Relaxed point defects in CdIn4As4Se (R3m)

Each is one defect in a periodic cell, named by the atoms that it adds and removes. Nearby atoms may have rearranged, and its site needn't be the most stable one. Unless it was free, the lattice is the bulk crystal's, which may come from another functional.

One interstitial As atom (As29Cd7In28Se7, charge +3), relaxed in r2SCAN:
71
Lattice="-8.6387 -7.4814 0 2.1597 -11.2221 0 0 -2.4938 17.6947" pbc="T T T"
As -6.41 -18.683 2.521
As -0.018 -7.532 2.545
As -4.365 -14.928 2.56
As -6.427 -11.203 2.559
As -2.208 -11.182 2.554
As -4.324 -7.541 2.552
As -2.168 -3.732 2.629
In 0.017 -12.278 3.332
In -6.482 -16.223 3.4
In -4.47 -5.091 3.355
In 0.153 -5.08 3.357
In -4.298 -12.476 3.461
In -6.473 -8.751 3.454
In -2.158 -8.726 3.465
As -2.196 -3.7 5.16
As -6.525 -16.248 6.068
As 0.033 -12.488 6.087
As -4.359 -12.441 6.114
As -2.193 -8.761 6.116
As -6.413 -8.7 6.104
As -4.286 -4.964 6.124
As -0.034 -4.959 6.107
In -6.405 -13.792 7.041
In -4.428 -17.482 7.062
In -2.255 -13.64 7.122
In -4.317 -9.983 7.075
In -0.033 -9.88 7.097
In -2.153 -6.343 7.123
In 0.137 -2.44 7.104
As -4.298 -17.434 9.679
As -6.501 -13.716 9.668
As -2.161 -13.7 9.73
As -4.326 -9.974 9.699
As 0.001 -10 9.706
As -2.157 -6.234 9.73
As 0.008 -2.486 9.714
In -6.446 -18.702 10.553
In -4.327 -14.954 10.556
In -6.47 -11.237 10.561
In -2.17 -11.213 10.588
In -4.311 -7.495 10.564
In 0.008 -7.504 10.561
In -2.149 -3.74 10.558
As -6.473 -18.698 13.192
As -4.324 -14.96 13.2
As -6.487 -11.227 13.203
As -2.166 -11.213 13.224
As -4.321 -7.473 13.208
As -0.003 -7.488 13.207
As -2.161 -3.739 13.204
In -6.472 -16.22 14.027
In -2.157 -16.212 14.032
In -4.319 -12.478 14.027
In 0.011 -12.471 14.013
In -6.472 -8.739 14.015
In -2.159 -8.728 14.043
In 0.002 -5.002 14.027
Se -4.325 -12.465 16.65
Se 0 -12.465 16.642
Se -6.473 -8.72 16.642
Se -6.478 -16.208 16.653
Se -2.179 -16.187 16.682
Se -2.164 -8.742 16.689
Se 0.019 -4.984 16.676
Cd -2.163 -6.228 17.48
Cd -6.476 -21.174 17.604
Cd -4.335 -17.469 17.641
Cd -6.453 -13.73 17.643
Cd -2.16 -13.678 17.638
Cd -4.346 -9.987 17.636
Cd 0.023 -9.985 17.627

Se in place of one Cd atom (As28Cd6In28Se8, charge +2), loosely relaxed in r2SCAN:
70
Lattice="-8.6387 -7.4814 0 2.1597 -11.2221 0 0 -2.4938 17.6947" pbc="T T T"
Cd -2.277 -11.302 0.01
Cd 0.039 -7.403 0.002
Se 2.113 -11.068 0.144
As -6.513 -18.653 2.487
As -4.301 -14.939 2.582
As -6.522 -11.241 2.557
As -2.233 -11.19 2.599
As -0.045 -7.45 2.597
As -4.289 -7.432 2.578
As -2.16 -3.743 2.575
In -6.371 -8.769 3.423
In -6.491 -16.026 3.501
In -4.369 -12.458 3.508
In -0.154 -12.509 3.466
In -2.174 -8.713 3.525
In -4.317 -4.961 3.517
In -0.019 -4.963 3.527
As -6.483 -16.229 6.123
As -4.334 -12.469 6.141
As 0.017 -12.452 6.099
As -6.5 -8.715 6.074
As -2.172 -8.724 6.158
As -4.317 -4.977 6.151
As -0.009 -4.998 6.157
In -4.308 -17.466 7.005
In -6.478 -13.73 7.013
In -2.154 -13.703 6.997
In -4.334 -9.976 7
In -0.008 -9.978 7.021
In -2.166 -6.241 7.037
In 0.009 -2.499 6.989
As -2.148 -13.714 9.645
As 0.004 -2.496 9.639
As -4.324 -17.471 9.656
As -6.477 -13.731 9.656
As -4.319 -9.983 9.655
As 0.004 -9.987 9.67
As -2.17 -6.242 9.684
In -6.472 -18.728 10.533
In -4.302 -14.978 10.496
In -6.472 -11.237 10.5
In -2.149 -11.239 10.531
In -4.324 -7.506 10.529
In 0.006 -7.494 10.511
In -2.145 -3.746 10.512
As -6.472 -18.723 13.203
As -4.31 -14.972 13.156
As -6.478 -11.235 13.163
As -2.141 -11.235 13.205
As -4.317 -7.497 13.197
As 0.012 -7.494 13.171
As -2.151 -3.748 13.179
In -6.457 -16.227 13.997
In -2.149 -16.223 13.997
In -4.311 -12.489 13.992
In -6.468 -8.766 14.025
In -2.136 -8.742 14.008
In 0.014 -5.01 13.999
In 0.027 -12.504 14.053
Se -6.452 -16.22 16.635
Se -2.163 -16.226 16.636
Se -4.338 -12.474 16.632
Se -2.115 -8.718 16.64
Se -0.012 -5.051 16.633
Se -6.373 -8.731 16.695
Se -0.107 -12.452 16.759
Cd -6.48 -13.725 17.642
Cd -4.314 -17.437 17.672
Cd -4.21 -10.017 17.674
Cd -2.178 -6.233 17.662
